Relaxed surfaces of AgBi5Nb4O18 (Pmc21)

Miller indices refer to the conventional cell with roughly a = 25.9 Å, b = 5.5 Å, c = 5.5 Å. A slab's termination, or an adsorbate's site, needn't be the most stable one. Unless it was free, the lattice is the bulk crystal's, which may come from another functional.

A (100) slab (2 Ag, 10 Bi, 8 Nb and 36 O atoms), relaxed in r2SCAN:
56
Lattice="5.4676 0 0 0 5.5177 0 0 0 40.4441" pbc="T T F"
O 3.671 0.198 7.332
Ag 1.483 0.223 7.393
O 0.258 1.564 8.838
O 0.269 4.338 8.918
Nb 4.174 0.054 9.039
Nb 1.431 2.853 9.542
O 2.904 4.221 9.557
O 2.926 1.583 9.695
O 4.629 0.281 11.219
O 0.948 2.896 11.323
Bi 4.128 2.256 11.909
Bi 1.138 5.298 12.133
O 0.011 1.295 13.503
O 2.743 1.264 13.465
O 2.677 4.032 13.557
O 5.463 4.099 13.569
Bi 1.396 2.649 14.597
Bi 3.993 5.342 14.621
O 3.91 2.807 16.109
O 1.569 5.509 16.114
Nb 1.395 0.012 17.869
Nb 4.077 2.775 17.867
O 0.271 1.766 18.114
O 5.196 4.528 18.124
O 2.889 1.329 18.416
O 2.582 4.089 18.434
O 0.971 0.244 20.223
Bi 1.214 2.419 20.225
O 4.497 3.002 20.221
Bi 4.253 5.178 20.219
O 2.885 1.33 22.01
O 2.579 4.088 22.029
O 0.272 1.769 22.32
O 5.197 4.525 22.33
Nb 1.391 0.016 22.577
Nb 4.072 2.771 22.575
O 1.558 0.048 24.335
O 3.899 2.75 24.33
Bi 1.474 2.583 25.823
Bi 4.072 5.408 25.847
O 0.005 1.34 26.875
O 2.791 1.273 26.887
O 5.457 4.054 26.941
O 2.725 4.022 26.979
Bi 4.33 2.539 28.311
Bi 1.34 5.015 28.535
O 4.52 0.137 29.122
O 0.839 3.04 29.225
O 2.542 4.342 30.749
Nb 4.036 0.094 30.902
O 2.564 1.462 30.887
Nb 1.294 2.813 31.405
O 5.198 1.579 31.526
O 5.209 4.323 31.606
O 1.796 2.957 33.112
Ag 3.985 2.982 33.051

A (100) slab (2 Ag, 10 Bi, 8 Nb and 36 O atoms), relaxed in r2SCAN with the first 34 atoms held:
56
Lattice="5.4676 0 0 0 5.5177 0 0 0 38.947" pbc="T T F"
O 2.988 1.808 12.299
O 2.48 4.566 12.299
Nb 4.048 0.024 12.659
Nb 1.419 2.783 12.659
O 0.242 1.367 12.909
O 5.225 4.125 12.909
Ag 1.3 0.04 14.616
O 3.734 0.337 14.616
Ag 4.167 2.798 14.616
O 1.733 3.096 14.616
O 0.242 1.367 16.323
O 5.225 4.125 16.323
Nb 4.048 0.024 16.573
Nb 1.419 2.783 16.573
O 2.988 1.808 16.933
O 2.48 4.566 16.933
O 4.532 0.259 18.498
O 0.936 3.018 18.498
Bi 4.253 2.377 19.27
Bi 1.215 5.136 19.27
O 2.791 1.291 20.747
O 2.677 4.05 20.747
O 0.023 1.299 20.77
O 5.444 4.058 20.77
Bi 1.437 2.612 21.842
Bi 4.031 5.371 21.842
O 1.568 0.017 23.339
O 3.9 2.776 23.339
Nb 1.394 0.011 25.095
Nb 4.074 2.77 25.095
O 0.27 1.761 25.345
O 5.198 4.52 25.345
O 2.887 1.324 25.654
O 2.58 4.083 25.654
Bi 1.437 2.686 7.459
Bi 4.031 5.445 7.459
O 5.407 1.414 8.39
O 0.06 4.173 8.39
O 2.725 1.311 8.517
O 2.743 4.07 8.517
Bi 4.235 2.381 10.03
Bi 1.232 5.14 10.03
O 4.544 0.282 10.699
O 0.923 3.04 10.699
O 0.953 0.227 27.388
O 4.515 2.986 27.388
Bi 1.221 2.387 27.572
Bi 4.246 5.145 27.572
O 2.888 1.275 29.186
O 2.58 4.034 29.186
O 0.281 1.721 29.529
O 5.187 4.48 29.529
Nb 4.059 2.748 29.899
Nb 1.409 5.507 29.899
O 3.839 2.67 31.569
O 1.629 5.429 31.569

A (011) slab (6 Ag, 30 Bi, 24 Nb and 108 O atoms), relaxed in r2SCAN with the first 61 atoms held:
168
Lattice="7.7679 0 0 0 25.6641 0 0 0 28.042" pbc="T T F"
O 2.828 8.723 11.448
O 2.828 16.941 11.448
O 6.731 12.832 11.744
O 4.98 10.728 11.753
O 4.98 14.936 11.753
Bi 4.78 12.832 12.884
O 7.02 1.707 13.054
O 5.405 3.882 13.112
Bi 0.978 7.226 13.082
Bi 0.681 12.832 13.101
Bi 0.978 18.438 13.082
O 5.405 21.782 13.112
O 7.02 23.957 13.054
O 1.53 0 13.212
Nb 1.087 1.957 13.215
O 2.872 6.131 13.214
O 6.819 6.154 13.162
Bi 4.763 7.226 13.181
Bi 4.763 18.438 13.181
O 2.872 19.533 13.214
O 6.819 19.51 13.162
Nb 1.087 23.707 13.215
Nb 4.897 1.957 13.289
O 7.32 10.728 13.312
O 2.828 11.037 13.305
O 2.828 14.627 13.305
O 7.32 14.936 13.312
Nb 4.897 23.707 13.289
O 4.898 0 13.733
O 3.1 2.317 13.717
O 0.914 3.882 13.724
O 0.914 21.782 13.724
O 3.1 23.347 13.717
Bi 6.712 4.654 14.8
Bi 6.712 21.01 14.8
Bi 2.614 4.654 15.016
O 3.146 8.723 15.046
O 5.003 11.037 15.029
O 5.003 14.627 15.029
O 3.146 16.941 15.046
Bi 2.614 21.01 15.016
O 4.912 6.131 15.074
O 0.977 6.154 15.137
O 7.326 12.832 15.063
O 0.977 19.51 15.137
O 4.912 19.533 15.074
Ag 6.952 0 15.158
Nb 3.019 10.479 15.166
Nb 6.866 10.479 15.204
Nb 3.019 15.185 15.166
Nb 6.866 15.185 15.204
Ag 2.974 0 15.252
O 0.871 1.707 15.34
O 5.417 2.317 15.298
O 6.747 8.723 15.332
O 6.747 16.941 15.332
O 5.417 23.347 15.298
O 0.871 23.957 15.34
O 1.132 10.728 15.637
O 2.883 12.832 15.628
O 1.132 14.936 15.637
Ag 6.761 0 7.044
Ag 2.856 0 7.208
O 0.854 1.487 7.44
O 4.981 1.601 7.364
O 4.981 24.063 7.364
O 0.854 24.177 7.44
Nb 4.833 1.902 9.107
O 2.905 6.144 9.115
Bi 4.546 12.832 9.122
O 2.905 19.52 9.115
Nb 4.833 23.762 9.107
Nb 0.909 1.901 9.17
O 2.887 2.368 9.216
O 6.576 6.261 9.2
O 6.576 19.403 9.2
O 2.887 23.296 9.216
Nb 0.909 23.763 9.17
O 0.801 3.949 9.429
O 3.394 10.723 9.435
O 3.394 14.941 9.435
O 0.801 21.715 9.429
O 4.576 0 9.514
Bi 4.597 7.299 9.515
Bi 0.609 7.359 9.458
O 6.271 11.387 9.462
O 6.271 14.277 9.462
Bi 0.609 18.305 9.458
Bi 4.597 18.365 9.515
O 6.758 2.013 9.621
O 4.89 3.913 9.56
O 4.89 21.751 9.56
O 6.758 23.651 9.621
O 1.076 0 9.78
Bi 2.743 4.354 10.421
Bi 2.743 21.31 10.421
Bi 6.615 4.492 10.701
O 7.15 8.887 10.667
O 7.15 16.777 10.667
Bi 6.615 21.172 10.701
Nb 6.837 10.685 11.036
Nb 6.837 14.979 11.036
O 3.574 12.832 11.113
O 0.9 6.273 11.163
Nb 2.93 10.517 11.173
O 1.048 11.137 11.173
O 1.048 14.527 11.173
Nb 2.93 15.147 11.173
O 0.9 19.391 11.163
Ag 2.98 0 11.285
Ag 6.723 0 11.282
O 4.854 6.253 11.265
O 4.854 19.411 11.265
O 1.382 2.242 11.444
O 1.382 23.422 11.444
O 4.666 1.79 11.493
O 4.666 23.874 11.493
Bi 4.822 12.832 16.607
Bi 0.998 12.832 16.69
Bi 4.84 7.257 16.931
Bi 4.84 18.407 16.931
O 3.277 1.581 17.103
Nb 1.116 1.825 17.127
Nb 5.117 1.89 17.05
O 6.736 6.089 17.114
O 2.927 6.163 17.089
Bi 0.898 7.201 17.068
Bi 0.898 18.463 17.068
O 2.927 19.501 17.089
O 6.736 19.575 17.114
Nb 1.116 23.839 17.127
Nb 5.117 23.775 17.05
O 3.277 24.083 17.103
O 6.676 11.11 17.219
O 6.676 14.554 17.219
O 3.497 10.812 17.279
O 3.497 14.852 17.279
O 5.546 0 17.362
O 1.715 3.641 17.413
O 1.715 22.023 17.413
O 7.125 2.251 17.706
O 7.125 23.413 17.706
O 1.142 0 17.819
O 4.874 3.613 17.955
O 4.874 22.051 17.955
Bi 2.818 4.882 18.825
Bi 6.487 4.855 18.834
O 0.946 5.994 18.829
O 0.946 19.67 18.829
Bi 2.818 20.782 18.825
Bi 6.487 20.809 18.834
O 4.827 6.167 18.909
O 1.17 11.29 18.877
O 1.17 14.374 18.877
O 4.827 19.497 18.909
Nb 3.051 10.906 19.136
Nb 7.047 10.917 19.077
Nb 7.047 14.747 19.077
Nb 3.051 14.758 19.136
O 7.114 9.255 19.518
O 7.114 16.409 19.518
O 5.077 11.21 19.688
O 5.077 14.454 19.688
O 2.937 9.365 19.882
O 2.937 16.299 19.882
O 3.117 12.832 20.051
O 7.036 12.832 20.114
Bi 5.084 12.832 21.052

A (111) slab (6 Ag, 30 Bi, 24 Nb and 108 O atoms), relaxed in r2SCAN with the first 56 atoms held:
168
Lattice="7.7679 0 0 3.8485 25.9563 0 0 0 25.7917" pbc="T T F"
Bi 8.699 11.142 11.23
O 3.471 8.998 11.338
O 5.417 21.758 11.35
O 6.747 9.305 11.378
Bi 4.6 11.11 11.445
O 8.639 22.356 11.483
Ag 6.952 24.071 11.558
Ag 10.742 24.056 11.651
Bi 2.864 2.77 11.901
O 6.747 12.853 11.915
O 1.569 0.384 12.043
O 3.471 13.158 11.968
O 8.639 25.731 11.994
Bi 6.534 2.737 12.114
Bi 4.897 16.655 12.264
O 1.064 4.189 12.393
Bi 8.683 16.64 12.362
O 4.897 4.202 12.458
O 2.97 17.703 12.504
O 6.791 17.718 12.558
O 7.066 6.756 12.753
O 9.324 19.957 12.794
O 2.899 6.713 13.035
Nb 6.939 8.474 13.134
O 8.923 9.047 13.082
O 10.94 22.117 13.062
Nb 3.017 8.468 13.171
Nb 5.006 21.845 13.184
Nb 8.816 21.834 13.257
O 3.478 10.816 13.384
O 4.833 19.866 13.399
O 5.45 23.781 13.474
O 5.051 8.65 13.637
O 8.923 12.595 13.619
O 7.02 21.414 13.626
O 10.94 25.492 13.573
Nb 6.939 13.127 13.838
Nb 5.006 25.715 13.77
Nb 8.816 25.704 13.843
O 6.802 10.732 13.943
Nb 3.017 13.121 13.876
O 5.476 1.678 13.956
O 7.066 14.881 13.982
O 8.818 23.703 13.989
O 3.171 0.04 14.32
O 6.889 3.917 14.346
O 5.051 12.81 14.267
O 2.899 14.838 14.265
Bi 2.864 18.941 14.348
O 2.943 3.886 14.393
Bi 1.049 4.988 14.427
O 8.832 17.44 14.398
Bi 4.834 4.974 14.525
O 4.897 17.407 14.457
O 0.985 1.586 14.561
Bi 6.534 18.909 14.562
Ag 10.822 24.602 7.449
Bi 8.434 11.527 7.549
O 9.116 22.912 7.458
O 7.264 9.689 7.585
O 4.768 23.033 7.573
Ag 6.611 24.55 7.655
O 2.656 10.206 7.785
Bi 4.341 11.587 7.873
O 0.902 0.256 8.07
O 7.246 13.507 8.08
O 5.209 1.009 8.189
O 2.737 13.022 8.186
Bi 2.573 3.381 8.488
O 4.763 4.365 8.62
O 0.957 4.656 8.627
O 6.877 18.248 8.609
O 2.806 18.305 8.58
Bi 6.314 2.876 8.729
Bi 8.7 17.203 8.685
Bi 4.721 17.288 8.662
O 3.21 7.327 8.986
O 5.271 20.463 8.982
O 6.558 7.316 9.233
O 4.923 9.85 9.191
Nb 4.899 22.34 9.225
Nb 8.858 22.486 9.162
Nb 6.836 9.041 9.321
O 6.969 22.656 9.258
Nb 2.941 8.993 9.41
O 7.528 11.412 9.494
O 8.66 20.462 9.459
O 4.965 12.889 9.641
O 10.805 21.959 9.666
O 9.39 24.393 9.656
O 6.995 25.928 9.721
O 8.847 9.097 9.834
O 3.374 15.41 9.829
Nb 1.044 0.194 9.882
Nb 4.972 0.213 9.888
Nb 6.863 13.656 9.88
O 1.699 2.209 10.048
Nb 2.967 13.667 10.031
O 6.571 15.402 10.099
O 4.775 24.255 10.117
O 2.842 11.336 10.191
O 7.031 0.816 10.28
O 2.914 4.477 10.439
O 8.882 13.611 10.413
Bi 6.703 19.737 10.364
O 4.943 2.266 10.518
O 6.761 4.393 10.473
Bi 4.855 5.54 10.466
O 4.881 18.017 10.547
Bi 0.863 5.537 10.581
O 8.804 17.959 10.603
Bi 10.362 19.725 10.63
O 7.372 8.161 15.083
Bi 4.922 10.501 15.12
O 2.922 8.705 15.183
O 9.321 21.147 15.239
O 4.751 21.8 15.35
Bi 8.523 10.547 15.393
Ag 10.782 23.453 15.439
Ag 6.971 23.546 15.56
Bi 7.044 2.215 15.72
O 2.886 12.234 15.743
O 7.458 12.649 15.733
O 4.778 25.034 15.879
O 9.377 25.542 15.875
Bi 8.758 16.073 16.312
O 5.058 3.911 16.398
Bi 4.795 16.096 16.42
O 6.86 17.208 16.445
O 2.902 17.37 16.449
O 0.778 3.858 16.466
O 5.105 8.352 16.808
O 6.896 10.333 16.827
Nb 6.989 8.226 16.901
Bi 3.143 2.012 16.973
O 7.104 21.644 16.961
Nb 4.997 21.392 17.105
Nb 8.953 21.373 17.056
Nb 3.05 8.573 17.202
O 8.865 8.767 17.203
O 5.624 19.551 17.154
O 3.227 20.712 17.531
O 7.21 6.529 17.619
Nb 3.064 12.431 17.613
Nb 7.02 12.653 17.576
Nb 9.009 25.197 17.631
O 3.095 14.198 17.695
O 7.013 14.405 17.725
O 9.359 23.087 17.677
O 7.139 24.749 17.672
Nb 4.991 25.032 17.68
O 5.126 12.328 17.835
O 3.295 10.298 17.903
O 8.663 19.622 17.88
O 1.602 0.878 17.985
O 4.76 1.005 18.077
O 8.894 12.193 18.093
O 4.992 23.014 18.071
O 3.055 7.072 18.152
Bi 4.833 4.787 18.307
O 8.801 16.971 18.271
O 4.849 17.057 18.269
Bi 10.486 18.363 18.346
O 10.949 25.209 18.252
Bi 8.429 4.753 18.363
Bi 6.774 18.189 18.394
O 3.13 3.519 18.451
O 6.655 3.823 18.833

A (010) slab (4 Ag, 20 Bi, 16 Nb and 72 O atoms), relaxed in r2SCAN with the first 44 atoms held:
112
Lattice="5.5177 0 0 0 25.6641 0 0 0 25.762" pbc="T T F"
O 0.337 0 11.148
O 2.776 8.723 11.313
O 2.776 16.941 11.313
Bi 5.371 7.226 11.444
Bi 5.371 18.438 11.444
Nb 0.024 1.957 11.462
Nb 2.77 10.479 11.487
Nb 2.77 15.185 11.487
Nb 0.024 23.707 11.462
Ag 2.798 0 11.581
Bi 2.377 4.654 11.666
Bi 5.173 12.832 11.667
Bi 2.377 21.01 11.666
O 0.259 3.882 11.945
O 2.998 12.832 11.912
O 0.259 21.782 11.945
O 4.125 1.707 12.639
O 4.52 10.728 12.611
O 4.52 14.936 12.611
O 4.125 23.957 12.639
O 1.299 6.154 12.904
O 4.058 6.154 12.858
O 1.299 19.51 12.904
O 4.058 19.51 12.858
O 1.367 1.707 13.123
O 1.367 23.957 13.123
O 1.761 10.728 13.151
O 1.761 14.936 13.151
O 3.018 3.882 13.817
O 3.018 21.782 13.817
O 0.239 12.832 13.85
Bi 5.136 4.654 14.096
Bi 2.415 12.832 14.095
Bi 5.136 21.01 14.096
Ag 0.04 0 14.181
Nb 2.783 1.957 14.3
Bi 2.612 7.226 14.318
Nb 0.011 10.479 14.275
Nb 0.011 15.185 14.275
Bi 2.612 18.438 14.318
Nb 2.783 23.707 14.3
O 0.017 8.723 14.449
O 0.017 16.941 14.449
O 3.096 0 14.614
Bi 0.642 13.21 6.463
O 4.758 14.545 7.206
O 0.039 11.377 7.322
O 3.562 2.39 7.413
O 0.435 19.545 7.528
O 1.261 23.637 7.644
O 0.904 1.487 7.755
Ag 5.277 25.206 8.044
O 2.97 4.875 8.106
O 1.5 13.823 8.195
O 3.264 21.705 8.216
Bi 4.803 3.801 8.306
Bi 1.957 18.545 8.426
Nb 2.439 1.544 8.656
O 3.097 25.407 8.736
Bi 2.759 6.782 8.847
O 5.401 8.723 8.767
O 0.54 16.851 8.788
Nb 2.643 23.422 8.755
Nb 0.107 15.069 8.907
Bi 5.242 21.049 8.902
Nb 5.478 10.467 8.975
O 4.441 2.45 9.936
O 4.538 23.436 9.917
O 3.995 11.033 9.961
O 4.109 14.682 9.986
O 4.191 6.068 10.148
O 4.18 19.642 10.092
O 1.343 6.122 10.227
O 1.297 10.901 10.247
O 1.356 19.501 10.199
O 1.742 2.264 10.288
O 1.78 23.209 10.383
O 1.198 14.688 10.51
O 3.957 14.688 15.252
O 4.538 23.209 15.379
O 4.501 2.264 15.474
O 4.102 6.122 15.535
O 4.056 10.901 15.515
O 1.432 6.068 15.614
O 4.115 19.501 15.563
O 1.421 19.642 15.67
O 1.682 2.45 15.826
O 1.236 11.033 15.801
O 1.351 14.682 15.776
O 1.779 23.436 15.845
Nb 2.719 10.467 16.787
Bi 0 6.782 16.915
Nb 2.866 15.069 16.855
Bi 2.483 21.049 16.86
O 2.642 8.723 16.995
O 3.299 16.851 16.974
Nb 5.402 23.422 17.007
O 0.338 25.407 17.026
Nb 5.198 1.544 17.106
Bi 4.716 18.545 17.336
Bi 2.044 3.801 17.456
O 0.505 21.705 17.546
O 4.259 13.823 17.567
O 0.211 4.875 17.656
Ag 2.518 25.206 17.718
O 3.663 1.487 18.007
O 4.02 23.637 18.118
O 3.194 19.545 18.234
O 0.803 2.39 18.349
O 2.798 11.377 18.44
O 1.999 14.545 18.556
Bi 3.401 13.21 19.299

A (211) slab (6 Ag, 30 Bi, 24 Nb and 108 O atoms), relaxed in r2SCAN with the first 58 atoms held:
168
Lattice="7.7679 0 0 -0.0708 26.8138 0 0 0 25.7365" pbc="T T F"
Bi 0.915 3.838 10.912
O 5.003 11.511 11.107
O 2.883 9.62 11.16
O 5.405 18.915 11.345
Nb 3.019 12.006 11.4
Nb 6.866 11.995 11.436
O 4.719 24.744 11.379
O 1.498 25.34 11.516
Bi 2.864 0.907 11.716
O 1.132 11.631 11.779
O 3.146 13.721 11.794
Bi 6.534 0.845 11.923
O 0.914 18.738 11.931
O 7.02 21.014 11.92
Nb 1.087 20.727 12.001
O 3.471 7.152 12.052
O 6.747 7.45 12.135
O 6.747 13.638 12.067
Nb 4.897 20.706 12.072
Bi 0.931 9.29 12.252
O 1.064 2.242 12.407
O 3.1 20.237 12.377
O 4.897 2.245 12.474
Bi 4.6 9.227 12.459
O 0.977 16.153 12.625
O 4.912 16.194 12.572
O 1.53 22.601 12.565
Bi 6.712 17.687 12.737
Bi 2.614 17.624 12.944
O 7.02 24.281 12.909
O 7.066 4.731 13.131
O 4.898 22.451 13.064
Nb 1.087 24.474 13.135
O 6.747 10.885 13.174
Nb 4.897 24.453 13.206
O 3.471 11.179 13.271
O 2.899 4.648 13.404
O 5.405 26.346 13.594
O 3.1 24.673 13.72
Nb 3.017 6.365 13.79
Nb 6.939 6.376 13.754
O 1.155 6.951 13.785
O 5.417 19.779 13.891
Bi 4.897 14.598 14.065
O 0.871 20.351 14.108
Bi 0.915 14.569 14.16
O 0.914 26.169 14.18
O 2.943 1.656 14.343
O 6.889 1.693 14.3
O 5.051 6.479 14.277
O 3.478 8.658 14.337
Ag 6.952 22.038 14.427
Bi 1.049 2.742 14.534
O 2.97 15.6 14.452
O 6.791 15.607 14.508
Ag 2.974 22.01 14.518
Bi 4.834 2.713 14.629
O 1.155 10.386 14.824
O 1.065 12.888 7.022
O 3.92 11.52 7.089
O 5.859 13.703 7.15
O 6.612 10.73 7.571
O 1.614 20.061 7.634
Nb 7.05 12.588 7.699
O 0.81 26.448 7.662
Nb 2.811 12.842 7.799
O 3.207 22.216 7.905
O 5.437 0.13 8.005
O 7.044 21.661 8.129
Bi 6.551 1.986 8.274
O 4.887 20.019 8.281
O 7.256 7.958 8.367
O 3.322 14.421 8.362
Nb 1.125 21.707 8.369
Bi 2.587 1.987 8.453
O 2.908 8.574 8.501
Nb 4.907 21.948 8.518
Bi 0.583 9.673 8.565
O 4.784 3.06 8.706
Bi 4.44 10.085 8.708
O 0.987 3.279 8.775
O 1.063 17.334 8.85
O 5.415 23.817 8.758
O 4.717 17.348 8.947
O 1.069 23.652 8.914
Bi 2.656 18.677 9.096
O 3.149 25.511 9.097
Nb 1.028 25.636 9.207
Bi 6.306 18.68 9.264
O 2.732 11.823 9.427
Nb 4.971 25.689 9.352
O 3.151 5.702 9.595
O 7.225 12.646 9.567
O 1.653 0.712 9.896
O 6.659 5.557 9.903
O 7.015 25.814 9.915
Nb 6.81 7.289 10.12
Nb 3.001 7.366 10.094
O 4.995 8.03 10.064
O 1.447 21 10.088
Bi 0.974 15.772 10.314
O 6.779 2.637 10.406
Bi 4.747 15.696 10.398
O 4.661 21.644 10.368
O 4.831 0.467 10.548
O 2.941 2.825 10.526
O 1.103 7.565 10.52
O 7.388 9.829 10.492
Bi 4.87 3.835 10.747
O 2.865 16.723 10.748
O 6.812 16.741 10.675
Ag 6.981 23.348 10.706
Ag 2.914 23.426 10.668
O 1.488 17.697 14.917
O 6.87 8.324 14.99
O 0.98 23.478 15.115
Nb 6.987 10.911 15.209
O 5.578 24.121 15.153
Nb 3.007 10.795 15.254
O 5.101 10.445 15.399
Bi 6.91 26.591 15.391
O 7.087 12.661 15.549
O 3.1 19.777 15.515
O 7.253 5.562 15.737
O 4.708 17.556 15.689
O 2.945 6.389 15.816
Nb 4.93 19.607 15.844
O 6.968 18.918 15.925
Nb 0.988 19.536 15.893
Bi 4.842 8.274 16.002
O 3.129 12.49 15.952
O 5.135 21.608 16.061
O 5.056 1.28 16.258
O 4.853 14.939 16.312
O 0.905 15.091 16.269
O 0.785 1.267 16.385
Bi 2.905 26.396 16.382
Bi 2.739 16.776 16.467
Bi 0.668 8.354 16.555
Bi 6.517 16.437 16.585
O 2.971 3.549 16.653
O 2.989 9.689 16.743
Nb 5.14 23.456 16.806
O 7.385 10.15 16.933
Nb 1.157 23.306 16.911
O 0.859 21.206 16.975
O 3.015 22.89 17.199
Nb 3.084 5.201 17.269
O 1.317 25.119 17.303
O 4.446 25.106 17.322
O 1.629 18.538 17.388
Nb 6.966 5.43 17.527
O 6.889 23.291 17.568
Bi 4.434 13.423 17.68
Bi 0.691 13.551 17.705
O 5 5.435 17.769
O 4.992 19.491 17.75
O 7.243 3.644 18.023
O 7.166 7.271 17.951
O 1.492 5.527 18.11
Ag 3.05 20.601 18.094
O 3.093 0.676 18.22
O 6.742 14.584 18.222
Ag 6.742 20.743 18.154
Bi 4.831 1.856 18.254
Bi 0.629 1.767 18.397
O 2.705 14.29 18.361
O 6.59 0.773 18.648

A (110) slab (4 Ag, 20 Bi, 16 Nb and 72 O atoms), relaxed in r2SCAN with the first 40 atoms held:
112
Lattice="5.5177 0 0 0 26.24 0 0 0 25.1262" pbc="T T F"
Nb 2.77 8.261 10.71
Nb 2.783 21.751 10.87
O 4.058 3.745 11.149
O 1.299 3.736 11.195
O 4.05 17.407 11.23
Ag 0.04 23.691 11.161
O 1.291 17.383 11.341
Bi 5.173 10.525 11.376
O 3.018 1.323 11.613
O 2.998 10.474 11.615
O 3.096 23.6 11.584
Nb 2.77 12.864 11.69
Nb 2.783 25.58 11.685
O 4.566 21.178 11.832
O 4.52 8.271 11.861
O 2.776 14.617 11.886
Bi 5.136 2.021 12.047
Bi 5.371 16.054 12.326
O 1.808 21.073 12.329
O 1.761 8.158 12.389
O 4.52 12.385 12.738
Bi 2.612 4.49 12.8
O 4.566 25.711 12.798
Bi 2.377 18.523 13.079
O 0.017 5.926 13.24
O 1.761 12.273 13.265
O 1.808 25.605 13.294
Nb 0.011 7.68 13.436
Nb 0.024 21.204 13.441
O 0.239 10.07 13.511
O 0.259 19.22 13.513
O 0.337 23.183 13.542
O 4.05 3.161 13.785
Bi 2.415 10.019 13.751
O 1.291 3.137 13.897
O 4.058 16.808 13.932
O 1.299 16.798 13.977
Ag 2.798 23.093 13.965
Nb 0.024 25.032 14.257
Nb 0.011 12.283 14.417
O 0.246 8.398 6.896
O 4.4 0.286 7.446
O 4.542 13.617 7.615
O 0.573 20.934 7.579
Bi 2.624 5.719 7.896
Bi 2.531 19.561 7.87
O 0.489 24.185 7.891
Bi 3.147 12.17 8.022
Ag 2.825 24.897 8
O 1.639 0.658 8.122
O 0.187 11.178 8.084
O 1.844 13.78 8.204
O 4.241 4.656 8.324
Nb 0.032 9.365 8.327
Nb 0.04 22.485 8.45
O 1.36 4.292 8.582
O 1.288 18.042 8.643
O 3.961 17.986 8.616
Nb 5.504 26.195 8.771
O 3.798 22.363 9.003
Nb 0.209 13.598 9.106
O 3.905 9.101 9.29
Bi 2.262 2.239 9.509
O 1.261 8.929 9.735
Bi 2.633 16.6 9.691
O 5.512 15.199 9.833
O 0.147 1.733 9.869
O 2.816 20.06 9.879
O 1.152 22.219 9.927
O 2.742 6.584 10.045
O 3.975 12.538 10.022
Bi 5.425 5.023 10.114
Bi 5.285 18.842 10.114
O 4.188 25.583 10.102
O 1.388 25.501 10.511
O 1.216 12.569 10.575
O 3.975 7.974 14.551
O 4.147 21.282 14.615
Bi 2.526 1.702 15.012
Bi 2.666 15.521 15.012
O 1.429 21.201 15.025
O 1.216 8.006 15.105
O 5.5 13.96 15.081
O 0.057 0.484 15.247
O 3.911 24.565 15.199
O 2.754 5.344 15.294
O 2.905 18.811 15.257
Bi 5.391 3.944 15.436
O 4.019 11.615 15.391
Bi 5.021 18.305 15.618
O 1.146 11.443 15.836
Nb 2.968 6.945 16.02
O 1.04 24.42 16.123
Nb 2.745 20.589 16.355
O 4.047 2.501 16.483
O 1.202 2.558 16.51
O 4.119 16.252 16.545
Nb 2.799 24.299 16.677
Nb 2.791 11.178 16.8
O 1.482 15.888 16.802
O 4.603 6.764 16.923
O 2.946 9.365 17.043
O 4.398 19.885 17.004
Bi 0.388 8.374 17.104
Ag 0.066 21.887 17.126
Bi 5.383 14.825 17.23
O 3.247 22.598 17.235
Bi 5.289 0.983 17.256
O 1.783 6.927 17.511
O 3.332 25.85 17.547
O 1.641 20.258 17.681
O 3.005 12.146 18.23
